Relaxed structures from a DFT study of these cases:
- an O vacancy with added 2 F near the interface of HfO2/SiO2 on Si0.75Ge0.25(001) strained to Si
- an O vacancy near the interface of HfO2/SiO2 on Si0.75Ge0.25(001) strained to Si

They can include metastable forms and reference structures, such as a clean host or a free molecule. Learned potentials proposed many of the starting structures, and made any amorphous part.

A periodic cell (F2Ge22H4Hf33O129Si100), relaxed in r2SCAN:
290
Lattice="10.8885 0 0 0 10.8885 0 1.0626 -0.3853 38.1647" pbc="T T T"
O 2.828 2.772 0.079
O 8.294 8.144 0.126
Si 4.036 3.867 0.223
Si 9.463 9.275 0.199
Si 1.581 1.754 0.326
Si 1.984 7.062 0.292
Si 4.051 9.395 0.275
Si 7.191 6.986 0.398
Si 7.49 1.807 0.485
Si 9.127 3.578 0.482
Ge 2.809 0.061 1.539
Si 0.228 8.14 1.496
Si 8.499 0.056 1.632
Si 5.662 2.776 1.605
Si 3.055 5.511 1.636
Ge 5.569 8.184 1.623
Ge 8.286 5.394 1.731
Ge 0.05 2.759 1.76
Si 4.276 1.38 2.933
Ge 1.538 4.218 2.99
Si 9.79 6.795 2.957
Si 1.5 9.526 2.966
Ge 6.999 9.619 2.961
Si 6.896 4.095 3.131
Si 4.316 6.812 3.106
Si 9.748 1.3 3.171
Ge 2.911 2.742 4.348
Ge 8.381 8.166 4.338
Si 5.593 0.045 4.367
Si 8.325 2.717 4.424
Si 0.181 5.512 4.428
Si 2.89 8.204 4.366
Si 0.237 -0.041 4.465
Si 5.628 5.476 4.509
Si 6.953 1.37 5.749
Si 1.568 1.376 5.793
Si 4.234 4.108 5.779
Si 9.713 4.101 5.774
Si 7.02 6.836 5.812
Si 1.542 6.858 5.751
Si 9.714 9.525 5.767
Si 4.263 9.554 5.762
Ge 8.329 0.006 7.135
Ge 5.585 2.718 7.138
Si 2.942 0.05 7.157
Si 11.075 2.736 7.151
Ge 2.877 5.482 7.155
Si 8.385 5.48 7.161
Si 5.636 8.198 7.154
Ge 11.04 8.154 7.162
Si 9.715 1.374 8.518
Si 1.513 4.107 8.547
Ge 6.975 4.123 8.526
Si 4.291 6.824 8.527
Ge 1.535 9.582 8.528
Si 4.267 1.372 8.584
Si 9.692 6.807 8.592
Si 6.98 9.536 8.561
Si 5.661 0.026 9.935
Si 11.005 0.006 9.912
Ge 8.337 2.707 9.934
Si 2.916 2.789 9.898
Si 5.601 5.466 9.925
Si 11.06 5.456 9.942
Ge 2.934 8.188 9.923
Si 8.334 8.189 9.947
Si 1.521 1.397 11.139
Si 4.281 4.116 11.344
Si 9.67 4.118 11.281
Si 1.533 6.832 11.293
Si 6.945 6.823 11.273
Si 4.322 9.563 11.283
Si 6.992 1.341 11.38
Si 9.664 9.55 11.364
Ge 2.909 0.094 12.525
Ge 11.025 2.669 12.546
Si 5.638 2.717 12.732
Si 2.931 5.549 12.663
Ge 8.276 5.463 12.689
Ge 5.616 8.16 12.725
Si 11.078 8.18 12.678
Si 8.301 -0.018 12.815
Ge 1.536 4.105 13.862
Si 1.595 9.603 13.922
Si 9.707 6.819 14.039
Si 4.27 1.332 14.055
Si 9.767 1.325 14.075
Si 6.95 4.062 14.158
Si 4.16 6.904 14.176
Ge 6.928 9.486 14.309
Si 2.663 2.565 15.191
Si 10.887 5.216 15.228
Si 8.7 2.956 15.327
Si 0.549 0.228 15.364
Si 5.706 5.662 15.412
Si 3.218 8.769 15.378
F 9.656 9.52 15.416
Si 5.006 10.419 15.401
Si 8.627 8.263 15.543
O 1.566 1.472 15.661
O 9.788 4.108 15.803
F 6.929 6.683 15.791
H 0.763 5.838 16.329
O 3.097 3.323 16.564
O 8.187 2.173 16.67
H 5.28 -0.041 16.803
O 5.095 5.397 16.895
O 2.471 8.64 16.866
O 0.496 10.48 16.883
O 8.773 7.923 17.15
Si 1.315 9.39 17.753
O 6.508 3.558 18.032
Si 2.614 3.32 18.109
Si 7.881 2.706 18.167
O 1.096 3.929 18.241
O 10.087 5.887 18.194
Si 5.319 4.619 18.293
O 11.154 8.29 18.319
Si 9.764 7.465 18.362
O 2.691 1.815 18.678
O 9.254 3.445 18.66
O 3.85 4.135 18.813
Si 10.539 4.456 18.824
O 2.029 10.153 18.996
O 7.45 1.506 19.137
O 5.939 5.554 19.46
Si 2.114 0.721 19.711
O 9.004 7.71 19.803
O 0.615 1.258 20.069
O 6.693 10.066 20.148
Si 7.556 0.543 20.419
O 10.761 4.691 20.398
O 9.156 0.261 20.581
Si 6.398 5.177 20.972
O 2.998 0.613 21.054
Si 10.417 1.023 21.216
O 7.846 4.522 21.233
Si 9.211 7.976 21.392
Hf 6.018 8.796 21.477
O 5.301 4.144 21.612
O 6.399 6.652 21.67
O 10.382 8.94 21.741
O 7.109 1.198 21.818
O 3.276 5.753 21.826
Hf 9.73 4.449 21.996
O 4.166 8.227 22.047
O 10.048 2.402 22.065
O 9.339 6.567 22.248
O 7.874 8.56 22.223
O 2.861 3.143 22.349
O 1.567 7.688 22.308
Si 3.905 4.361 22.365
O 11.055 0.265 22.503
Si 3.031 7.179 22.532
O 5.415 10.27 22.742
Hf 3.169 1.034 22.972
O 11.302 4.806 23.312
Hf 0.708 9.223 23.283
O 2.598 9.949 23.449
Hf 7.595 6.629 23.497
Hf 6.596 0.843 23.705
O 4.925 1.958 23.754
O 1.597 1.806 23.9
O 3.852 4.6 24.021
O 6.482 5.003 23.983
Hf 10.446 1.528 24.121
O 8.87 4.854 24.115
O 8.421 1.978 24.172
O 3.359 7.203 24.208
O 5.894 7.61 24.203
Hf 1.857 3.821 24.339
Hf 4.452 9.186 24.286
O 11.474 7.818 24.818
Hf 10.44 6.023 24.897
O 10.642 10.589 24.896
O 8.741 7.443 24.952
Hf 5.053 5.92 25.149
O 6.23 10.141 25.059
O 3.727 0.334 25.217
Hf 7.515 3.6 25.177
O 11.007 3.065 25.422
O 1.39 5.473 25.631
O 6.596 1.662 25.717
Hf 4.557 2.194 25.893
O 2.728 3 26.062
O 5.6 4.006 26.094
Hf 2.166 7.309 26.171
O 3.725 8.767 26.189
O 6.709 6.263 26.487
O 3.769 6.017 26.67
O 8.609 9.758 26.687
O 9.798 5.984 26.771
Hf 6.826 -0.256 26.924
Hf 8.306 7.576 26.947
Hf 10.528 10.409 26.95
O 1.461 0.764 27.007
O 1.288 9.109 27.028
O 8.006 3.748 27.07
Hf 3.027 10.465 27.063
O 9.929 1.441 27.193
Hf 0.944 2.703 27.317
O 4.7 0.875 27.515
O 6.499 8.803 27.719
Hf 6.516 4.903 28.054
O 1.952 6.893 28.231
O 9.981 7.934 28.182
O 7.274 1.12 28.358
O 10.397 3.901 28.363
Hf 8.883 2.483 28.539
O 2.247 3.778 28.478
O 4.911 3.651 28.608
Hf 3.383 5.459 28.652
O 8.03 6.161 28.71
Hf 9.961 5.842 28.912
O 5.229 6.373 29.01
O 2.776 9.711 29.024
O 10.625 10.322 29.033
Hf 0.84 8.5 29.138
Hf 5.603 1.867 29.366
O 0.926 1.854 29.504
Hf 5.765 8.314 29.548
O 7.302 3.457 29.563
O 5.413 10.472 29.822
O 3.731 1.495 30.054
O 11.074 6.925 30.274
O 9.282 1.871 30.435
Hf 2.357 2.956 30.358
O 2.907 5.1 30.538
O 7.382 8.19 30.523
Hf 10.901 0.478 30.744
Hf 3.609 10.351 30.678
O 9.536 4.657 30.891
O 4.4 8.456 31.046
O 0.921 9.35 31.046
O 5.85 2.494 31.397
Hf 7.929 3.232 31.553
O 1.946 0.847 31.757
O 1.051 3.677 31.808
Si 10.573 4.493 32.11
Si 7.708 8.39 32.093
O 3.497 3.367 32.228
O 7.068 4.918 32.222
Hf 11.161 7.857 32.298
O 9.878 0.078 32.433
O 2.387 7.201 32.416
O 9.168 7.828 32.359
O 7.459 9.938 32.464
Hf 2.509 5.172 32.614
Si 4.829 2.59 32.67
O 7.803 1.691 32.783
O 11.229 5.801 32.78
O 6.494 7.578 32.907
O 3.21 9.826 32.856
O 4.26 1.105 33.042
Si 8.404 0.231 33.075
Si 2.746 0.465 33.146
O 4.716 5.93 33.09
Hf 4.048 7.939 33.117
O 9.745 3.575 33.205
Si 6.366 5.925 33.237
O 5.434 3.313 34.002
O 11.189 8.713 34.088
O 1.916 0.769 34.46
O 2.43 5.175 34.575
O 8.253 0.049 34.699
O 7.174 5.824 34.651
Si 9.965 3.422 34.868
O 3.408 7.588 34.972
O 11.494 2.874 35.202
O 8.773 2.493 35.406
O 9.626 4.901 35.41
O 9.248 7.457 35.39
O 3.475 2.532 35.477
Si 5.102 2.787 35.528
Si 10.747 8.126 35.517
Si 1.942 1.953 35.579
Si 8.477 6.048 35.608
Si 2.427 6.427 35.596
Si 7.791 1.225 35.705
O 6.179 1.552 35.658
O 11.809 6.961 35.875
O 5.434 3.78 36.781
O 10.803 9.199 36.767
O 1.842 1.265 37.042
O 2.831 5.852 37.066
O 7.86 5.972 37.108
O 8.11 0.761 37.209
H 5.766 9.585 37.234
H 10.689 3.629 37.33
O 3.997 7.914 37.965

A periodic cell (F2Ge22H4Hf33O129Si100), relaxed in r2SCAN:
290
Lattice="10.8885 0 0 0 10.8885 0 1.0626 -0.3853 38.1647" pbc="T T T"
O 2.853 2.771 0.073
O 8.322 8.14 0.121
Si 4.057 3.87 0.217
Si 9.485 9.277 0.196
Si 1.604 1.755 0.324
Si 2.008 7.063 0.289
Si 4.081 9.393 0.266
Si 7.215 6.986 0.398
Si 7.513 1.809 0.481
Si 9.155 3.578 0.476
Ge 2.841 0.061 1.528
Si 0.256 8.146 1.49
Si 8.526 0.059 1.628
Si 5.689 2.782 1.599
Si 3.081 5.513 1.631
Ge 5.599 8.189 1.62
Ge 8.318 5.395 1.723
Ge 0.078 2.762 1.758
Si 4.308 1.38 2.925
Ge 1.57 4.217 2.988
Si 9.823 6.796 2.951
Si 1.534 9.527 2.957
Ge 7.032 9.62 2.959
Si 6.93 4.097 3.122
Si 4.348 6.813 3.098
Si 9.779 1.299 3.165
Ge 2.947 2.741 4.342
Ge 8.418 8.166 4.334
Si 5.627 0.048 4.362
Si 8.359 2.72 4.415
Si 0.216 5.514 4.424
Si 2.926 8.206 4.357
Si 0.274 -0.04 4.454
Si 5.664 5.478 4.496
Si 6.99 1.374 5.741
Si 1.584 6.859 5.743
Si 1.604 1.371 5.785
Si 4.275 4.109 5.767
Si 9.749 4.101 5.766
Si 7.055 6.834 5.802
Si 9.758 9.526 5.759
Si 4.3 9.554 5.754
Si 2.98 0.049 7.149
Ge 8.376 0.012 7.12
Si 0.228 2.736 7.141
Ge 5.625 2.723 7.131
Ge 2.927 5.485 7.144
Si 5.675 8.197 7.145
Si 8.419 5.477 7.151
Ge 11.086 8.155 7.155
Si 9.757 1.378 8.512
Si 1.568 4.103 8.526
Ge 7.013 4.125 8.525
Si 4.34 6.82 8.528
Si 7.027 9.54 8.536
Ge 1.588 9.573 8.528
Si 4.304 1.378 8.571
Si 9.734 6.803 8.572
Si 5.704 0.027 9.902
Si 11.058 0.011 9.898
Ge 8.374 2.706 9.932
Si 2.968 2.8 9.897
Si 11.107 5.443 9.906
Si 5.647 5.467 9.936
Ge 2.984 8.175 9.932
Si 8.38 8.194 9.919
Si 1.571 1.401 11.129
Si 9.731 4.117 11.26
Si 1.57 6.795 11.277
Si 7.012 6.837 11.264
Si 9.715 9.548 11.336
Si 4.394 9.564 11.265
Si 7.01 1.338 11.364
Si 4.331 4.115 11.362
Ge 2.987 0.106 12.493
Ge 11.062 2.66 12.54
Si 11.135 8.179 12.639
Si 2.958 5.539 12.677
Ge 8.395 5.513 12.662
Ge 5.713 8.196 12.725
Si 8.347 -0.017 12.773
Si 5.705 2.722 12.754
Si 1.667 9.586 13.844
Ge 1.573 4.05 13.889
Si 4.296 1.326 14.071
Si 9.765 1.317 14.057
Si 7.089 4.127 14.103
Si 9.814 6.859 14.066
Si 4.224 6.964 14.128
Ge 7.046 9.537 14.332
F 4.36 4.126 14.956
Si 10.954 5.204 15.243
Si 0.527 0.132 15.262
Si 2.628 2.463 15.255
Si 8.742 2.978 15.332
Si 5.412 5.331 15.274
Si 3.267 8.786 15.352
Si 5.069 10.422 15.397
Si 8.379 7.931 15.603
O 1.551 1.315 15.707
O 9.849 4.104 15.825
F 7.235 6.805 15.872
H 0.832 5.819 16.348
O 8.158 2.226 16.663
O 2.958 3.165 16.674
O 11.166 10.197 16.668
H 5.322 -0.039 16.803
O 2.48 8.652 16.82
O 5.257 5.522 16.887
O 8.95 8.134 17.128
Si 1.283 9.38 17.669
O 6.417 3.531 18.062
Si 7.826 2.733 18.165
Si 2.558 3.399 18.2
O 10.033 5.944 18.162
O 1.032 3.991 18.287
Si 5.317 4.698 18.271
Si 9.811 7.533 18.382
O 11.247 8.279 18.421
O 9.176 3.514 18.662
O 3.8 4.321 18.743
Si 10.465 4.519 18.828
O 1.979 10.337 18.776
O 2.7 1.996 18.964
O 7.454 1.501 19.121
O 5.961 5.586 19.462
Si 2.041 0.757 19.735
O 9 7.761 19.796
O 11.403 1.224 20.061
O 6.62 10.082 20.146
Si 7.489 0.556 20.42
O 10.677 4.768 20.4
O 9.075 0.242 20.644
Si 6.365 5.185 20.981
O 2.861 0.49 21.096
Si 10.348 1.013 21.24
O 7.802 4.521 21.269
Si 9.176 7.994 21.397
Hf 5.97 8.799 21.476
O 5.251 4.152 21.589
O 6.356 6.657 21.686
O 7.016 1.232 21.801
O 3.219 5.742 21.836
O 10.351 8.948 21.761
Hf 9.688 4.455 22.011
O 10.01 2.411 22.069
O 4.125 8.218 22.057
O 9.293 6.58 22.245
O 7.83 8.574 22.214
O 2.831 3.119 22.337
O 1.525 7.685 22.328
Si 3.862 4.349 22.358
O 11.003 0.27 22.526
Si 2.988 7.171 22.543
O 5.366 10.269 22.745
Hf 3.122 1.012 22.984
O 11.272 4.807 23.318
Hf 0.669 9.222 23.306
Hf 7.56 6.63 23.501
O 2.559 9.931 23.489
Hf 6.553 0.846 23.697
O 4.882 1.954 23.758
O 1.562 1.8 23.912
O 3.819 4.586 24.016
O 6.449 4.998 23.981
Hf 10.408 1.527 24.14
O 8.839 4.858 24.12
O 8.383 1.973 24.166
O 3.327 7.19 24.218
O 5.861 7.605 24.215
Hf 1.823 3.817 24.343
Hf 4.422 9.177 24.297
O 11.441 7.815 24.837
Hf 10.411 6.021 24.906
O 10.612 10.588 24.912
O 8.712 7.444 24.955
Hf 5.019 5.909 25.148
O 6.2 10.14 25.056
O 3.696 0.333 25.223
Hf 7.481 3.598 25.177
O 10.976 3.069 25.43
O 1.362 5.468 25.638
O 6.563 1.661 25.713
Hf 4.525 2.19 25.894
O 2.697 2.999 26.067
O 5.569 4.002 26.094
Hf 2.14 7.305 26.178
O 3.7 8.761 26.199
O 6.684 6.257 26.486
O 3.743 6.01 26.674
O 8.581 9.757 26.691
O 9.769 5.981 26.778
Hf 6.796 -0.257 26.921
Hf 8.278 7.575 26.949
O 1.435 0.762 27.015
O 1.264 9.107 27.036
Hf 10.5 10.403 26.962
O 7.979 3.744 27.068
Hf 3 10.462 27.07
O 9.905 1.438 27.194
Hf 0.921 2.702 27.324
O 4.676 0.871 27.517
O 6.473 8.8 27.717
Hf 6.494 4.902 28.056
O 1.93 6.891 28.238
O 9.957 7.935 28.182
O 7.251 1.118 28.354
O 10.372 3.9 28.366
Hf 8.859 2.481 28.539
O 2.225 3.778 28.484
O 4.889 3.649 28.611
Hf 3.363 5.458 28.657
O 8.004 6.161 28.714
Hf 9.936 5.841 28.916
O 5.209 6.371 29.012
O 2.753 9.709 29.03
O 10.601 10.321 29.043
Hf 0.818 8.498 29.142
Hf 5.584 1.865 29.366
O 0.909 1.854 29.509
O 7.284 3.457 29.564
Hf 5.751 8.312 29.55
O 5.396 10.468 29.821
O 3.714 1.491 30.056
O 11.052 6.923 30.276
O 9.263 1.868 30.434
Hf 2.343 2.953 30.362
O 2.893 5.096 30.544
O 7.37 8.191 30.525
Hf 10.886 0.478 30.749
Hf 3.593 10.347 30.681
O 9.522 4.655 30.894
O 4.386 8.452 31.046
O 0.906 9.347 31.05
O 5.836 2.491 31.396
Hf 7.914 3.23 31.555
O 1.934 0.842 31.762
O 1.039 3.673 31.811
Si 10.56 4.49 32.112
Si 7.696 8.391 32.095
O 3.486 3.363 32.233
O 7.059 4.917 32.224
Hf 11.149 7.853 32.301
O 9.865 0.081 32.438
O 2.377 7.196 32.418
O 9.156 7.83 32.364
O 7.446 9.939 32.466
Hf 2.497 5.168 32.618
Si 4.819 2.585 32.672
O 7.788 1.692 32.788
O 11.218 5.798 32.782
O 6.483 7.578 32.909
O 3.199 9.822 32.858
O 4.251 1.1 33.041
Si 8.39 0.232 33.079
Si 2.737 0.46 33.148
O 4.709 5.927 33.096
Hf 4.039 7.935 33.117
O 9.736 3.571 33.208
Si 6.359 5.924 33.242
O 5.432 3.307 34
O 11.189 8.71 34.088
O 1.914 0.767 34.466
O 2.423 5.174 34.58
O 8.245 0.047 34.702
O 7.174 5.826 34.653
Si 9.963 3.42 34.87
O 3.401 7.589 34.973
O 11.493 2.872 35.202
O 8.773 2.491 35.41
O 9.626 4.9 35.409
O 9.249 7.458 35.391
O 3.476 2.536 35.475
Si 5.103 2.788 35.528
Si 10.748 8.126 35.518
Si 1.944 1.954 35.581
Si 8.479 6.048 35.608
Si 2.425 6.427 35.599
Si 7.79 1.224 35.71
O 6.178 1.552 35.665
O 11.806 6.959 35.881
O 5.443 3.788 36.773
O 10.813 9.205 36.762
O 1.853 1.267 37.045
O 2.839 5.854 37.066
O 7.868 5.974 37.111
O 8.118 0.759 37.212
H 5.794 9.578 37.221
H 10.719 3.63 37.324
O 4.03 7.907 37.958

A periodic cell (F2Ge22H4Hf33O129Si100, charge +2), relaxed in r2SCAN:
290
Lattice="10.8885 0 0 0 10.8885 0 1.0626 -0.3853 38.1647" pbc="T T T"
O 2.824 2.788 0.133
Si 4.032 3.884 0.205
O 8.297 8.157 0.179
Si 9.462 9.291 0.179
Si 1.572 1.772 0.312
Si 1.983 7.069 0.264
Si 4.056 9.413 0.256
Si 7.193 6.993 0.382
Si 7.488 1.82 0.457
Si 9.132 3.594 0.46
Ge 2.81 0.073 1.547
Si 0.233 8.157 1.494
Si 8.497 0.076 1.632
Si 5.667 2.794 1.604
Si 3.049 5.526 1.639
Ge 5.57 8.201 1.629
Ge 8.29 5.397 1.739
Ge 10.927 2.777 1.773
Si 4.278 1.396 2.917
Si 9.793 6.808 2.936
Ge 6.999 9.637 2.948
Ge 1.536 4.233 2.978
Si 1.496 9.54 2.963
Si 6.894 4.107 3.131
Si 4.311 6.829 3.1
Si 9.739 1.315 3.173
Ge 8.382 8.177 4.348
Si 5.59 0.06 4.379
Si 8.319 2.732 4.438
Ge 2.912 2.754 4.362
Si 0.169 5.519 4.441
Si 2.886 8.219 4.374
Si 0.234 -0.026 4.47
Si 5.624 5.492 4.512
Si 1.538 6.867 5.746
Si 1.562 1.388 5.795
Si 6.949 1.381 5.752
Si 4.235 4.124 5.778
Si 9.706 4.113 5.78
Si 7.015 6.849 5.81
Si 9.714 9.538 5.765
Si 4.258 9.568 5.763
Ge 8.324 0.012 7.154
Si 2.936 0.062 7.17
Ge 5.583 2.73 7.161
Si 11.072 2.749 7.166
Ge 2.872 5.49 7.175
Si 8.377 5.493 7.175
Si 5.633 8.213 7.165
Ge 11.036 8.164 7.18
Si 9.709 1.385 8.521
Ge 6.971 4.137 8.535
Si 4.29 6.836 8.529
Ge 1.532 9.593 8.532
Si 4.26 1.383 8.593
Si 1.508 4.117 8.559
Si 9.684 6.819 8.599
Si 6.973 9.544 8.571
Si 10.996 0.015 9.935
Si 2.911 2.8 9.92
Ge 2.929 8.197 9.946
Si 5.654 0.037 9.954
Ge 8.331 2.712 9.963
Si 5.595 5.479 9.953
Si 11.055 5.468 9.959
Si 8.328 8.198 9.967
Si 1.516 1.403 11.148
Si 9.664 4.132 11.292
Si 1.526 6.841 11.305
Si 6.943 6.834 11.289
Si 4.322 9.567 11.292
Si 6.981 1.348 11.398
Si 4.274 4.124 11.362
Si 9.655 9.559 11.378
Ge 2.899 0.1 12.558
Ge 11.021 2.675 12.579
Ge 8.267 5.465 12.726
Si 2.924 5.56 12.685
Si 11.067 8.184 12.699
Si 8.29 -0.013 12.838
Si 5.631 2.729 12.76
Ge 5.613 8.17 12.759
Ge 1.524 4.124 13.876
Si 1.584 9.604 13.933
Si 4.261 1.342 14.074
Si 9.757 1.327 14.085
Si 9.701 6.824 14.058
Si 6.941 4.068 14.186
Si 4.149 6.917 14.194
Ge 6.92 9.5 14.333
Si 2.647 2.581 15.223
Si 10.884 5.227 15.268
Si 0.537 0.227 15.394
Si 8.694 2.953 15.366
Si 3.204 8.781 15.41
F 9.653 9.529 15.396
Si 5 10.439 15.434
Si 5.695 5.674 15.45
O 1.546 1.479 15.648
Si 8.629 8.274 15.575
O 9.786 4.108 15.798
F 6.925 6.696 15.785
H 0.771 5.851 16.357
O 3.075 3.34 16.579
O 8.181 2.163 16.687
H 5.286 -0.02 16.83
O 5.071 5.42 16.914
O 2.458 8.643 16.878
O 0.49 10.471 16.892
O 8.774 7.939 17.162
Si 1.306 9.391 17.791
O 6.495 3.573 17.986
Si 2.596 3.33 18.14
Si 7.86 2.715 18.191
O 1.079 3.941 18.241
O 10.072 5.889 18.179
Si 5.312 4.626 18.315
O 11.147 8.284 18.325
Si 9.754 7.463 18.393
O 9.239 3.455 18.65
O 2.675 1.816 18.673
O 3.841 4.142 18.822
Si 10.522 4.466 18.846
O 2.029 10.165 19.004
O 7.405 1.527 19.152
O 5.948 5.554 19.466
Si 2.11 0.733 19.735
O 8.986 7.709 19.811
O 0.609 1.265 20.073
O 6.681 10.072 20.147
Si 7.541 0.547 20.429
O 10.747 4.713 20.406
O 9.147 0.283 20.549
Si 6.397 5.187 20.991
O 3.003 0.624 21.061
Si 10.401 1.034 21.218
O 7.843 4.524 21.228
Si 9.201 7.988 21.406
Hf 6.007 8.813 21.496
O 5.294 4.155 21.613
O 6.4 6.667 21.671
O 10.384 8.95 21.717
O 7.11 1.197 21.831
O 3.268 5.759 21.825
Hf 9.718 4.458 22.02
O 4.155 8.234 22.035
O 10.036 2.416 22.058
O 7.871 8.58 22.233
O 9.328 6.579 22.254
O 1.558 7.696 22.304
O 2.858 3.148 22.35
Si 3.898 4.37 22.371
O 11.026 0.271 22.503
Si 3.022 7.188 22.53
O 5.394 10.289 22.75
Hf 3.168 1.045 22.989
O 11.297 4.818 23.313
Hf 0.698 9.229 23.279
O 2.584 9.958 23.448
Hf 7.587 6.648 23.511
Hf 6.588 0.851 23.721
O 4.921 1.975 23.765
O 1.584 1.813 23.897
O 3.843 4.611 24.024
O 6.474 5.018 23.984
Hf 10.435 1.535 24.126
O 8.864 4.864 24.114
O 8.411 1.992 24.175
O 3.351 7.215 24.206
O 5.883 7.627 24.199
Hf 1.849 3.829 24.341
Hf 4.437 9.198 24.293
O 11.466 7.826 24.815
Hf 10.434 6.032 24.903
O 10.634 10.597 24.897
O 8.738 7.456 24.958
Hf 5.042 5.933 25.149
O 6.217 10.149 25.065
O 3.714 0.347 25.214
Hf 7.505 3.611 25.18
O 10.997 3.077 25.421
O 1.382 5.481 25.636
O 6.589 1.671 25.727
Hf 4.55 2.21 25.901
O 2.718 3.009 26.064
O 5.591 4.019 26.095
Hf 2.155 7.32 26.17
O 3.714 8.777 26.192
O 6.701 6.273 26.486
O 3.761 6.029 26.672
O 8.6 9.766 26.69
O 9.788 5.989 26.776
Hf 6.817 -0.251 26.93
Hf 10.517 10.419 26.947
O 1.449 0.776 27.012
Hf 8.296 7.586 26.951
O 1.275 9.117 27.028
O 7.995 3.756 27.074
Hf 3.014 10.477 27.061
O 9.918 1.452 27.192
Hf 0.931 2.715 27.313
O 4.686 0.884 27.52
O 6.495 8.804 27.723
Hf 6.504 4.913 28.052
O 1.934 6.897 28.232
O 9.97 7.939 28.186
O 7.263 1.123 28.366
O 10.385 3.907 28.371
Hf 8.87 2.49 28.536
O 2.235 3.784 28.482
O 4.897 3.653 28.604
Hf 3.369 5.468 28.646
O 8.018 6.166 28.714
Hf 9.95 5.849 28.908
O 5.215 6.377 29.013
O 2.763 9.713 29.02
O 10.613 10.33 29.036
Hf 0.829 8.509 29.132
Hf 5.59 1.872 29.36
O 0.915 1.86 29.514
Hf 5.759 8.316 29.546
O 7.286 3.461 29.566
O 5.396 10.466 29.818
O 3.723 1.497 30.068
O 11.058 6.937 30.284
O 9.265 1.876 30.441
Hf 2.349 2.96 30.355
O 2.896 5.111 30.541
O 7.375 8.196 30.53
Hf 10.888 0.485 30.74
Hf 3.593 10.35 30.671
O 9.521 4.66 30.902
O 0.921 9.359 31.045
O 4.39 8.456 31.053
O 5.845 2.49 31.403
Hf 7.918 3.234 31.544
O 1.938 0.853 31.769
O 1.045 3.687 31.812
Si 10.566 4.5 32.111
Si 7.697 8.403 32.096
O 3.49 3.377 32.232
O 7.063 4.92 32.234
Hf 11.148 7.861 32.277
O 9.871 0.082 32.44
O 2.376 7.21 32.424
O 9.156 7.845 32.383
O 7.442 9.951 32.47
Hf 2.499 5.182 32.598
Si 4.82 2.596 32.666
O 7.8 1.709 32.812
O 11.217 5.809 32.786
O 6.485 7.587 32.915
O 3.211 9.835 32.868
Si 8.396 0.24 33.071
Si 2.742 0.471 33.148
O 4.25 1.125 33.08
O 4.707 5.937 33.099
Hf 4.044 7.948 33.101
O 9.749 3.58 33.219
Si 6.356 5.934 33.233
O 5.425 3.325 34.004
O 11.199 8.71 34.089
O 1.914 0.776 34.472
O 2.412 5.176 34.578
O 8.25 0.051 34.704
O 7.166 5.835 34.659
Si 9.962 3.43 34.865
O 3.407 7.598 34.984
O 11.487 2.886 35.232
O 8.782 2.501 35.442
O 9.622 4.904 35.433
O 9.249 7.464 35.42
O 3.471 2.543 35.518
Si 5.096 2.796 35.513
Si 10.752 8.126 35.504
Si 1.937 1.966 35.57
Si 8.474 6.053 35.593
Si 2.424 6.436 35.575
Si 7.788 1.234 35.69
O 6.177 1.57 35.681
O 11.814 6.977 35.918
O 5.425 3.792 36.783
O 10.791 9.212 36.765
O 1.831 1.281 37.051
O 2.838 5.853 37.06
O 7.859 5.981 37.111
O 8.095 0.759 37.21
H 5.77 9.606 37.22
H 10.727 3.681 37.336
O 4.005 7.925 37.982
